Crystal record: MgMn2NP (Cmcm)

This crystal was built from CaMn2NP (Cmcm; itself a constructed crystal) by replacing Ca by Mg.

Method
Structure relaxed by PBEsol in the program VASP. Relaxed separately: r2SCAN (VASP).

Computing times, on virtual CPUs of a shared AMD EPYC server
Method | k-points | One run
PBEsol (VASP) | 9×9×5 | not given
r2SCAN (VASP) | 9×9×5 | not given
HSE06 (VASP) | 5×5×3 | not given
PBEsol+DMFT (w2dynamics) | 12×12×6 | 8.5 min on 8 CPUs
One run is the wall time to compute the 10-atom cell from scratch, at fixed geometry with those k-points, plus any analysis of its bands, orbitals and charges, which differs between methods. DMFT's k-points and times are for primitive cells, which can have fewer atoms, and one run covers its bands and all the iterations of its loop.

The cell's proportions changed by 27% as it relaxed. The properties listed below are for a state with no moment on Mn. The formation energy's elemental references include antiferromagnetic fcc Mn and orthorhombic P. The density of states is a broadened average over interpolated bands, and can be 20% or more from the value at the Fermi level itself.

Properties
Method | Formation energy (eV/atom) | Volume per atom (Å³) | Density of states at E_F (states/eV per atom)
PBEsol | −0.673 | 11.06 | 0.81
r2SCAN | −0.455 | 11.20 | 0.76

It has no band gap in PBEsol, and the states at the Fermi level are mainly Mn d. The machine-learned potential MACE-MPA-0 has no result, as it relaxes the crystal to another structure. Dynamical mean-field theory (PBEsol+DMFT in w2dynamics; U = 6.8 eV and J = 0.76 eV on Mn d; a static U of 6 eV on N p and 2 eV on P p) describes the paramagnet at 600 K. Such results depend on U and J, and some true Mott insulators stay metals. The paramagnet is a Fermi liquid. It has a mass enhancement of 1.7 and no large unscreened d moment.

Structure
data_MgMn2NP
_symmetry_space_group_name_H-M 'Cmcm'
_symmetry_Int_Tables_number 63
_cell_length_a 3.03
_cell_length_b 11.1
_cell_length_c 6.579
_cell_angle_alpha 90
_cell_angle_beta 90
_cell_angle_gamma 90
loop_
_atom_site_label
_atom_site_fract_x
_atom_site_fract_y
_atom_site_fract_z
N1 0 0 0
P1 0 0.2571 0.25
Mg1 0 0.5249 0.25
Mn1 0 0.157 0.5418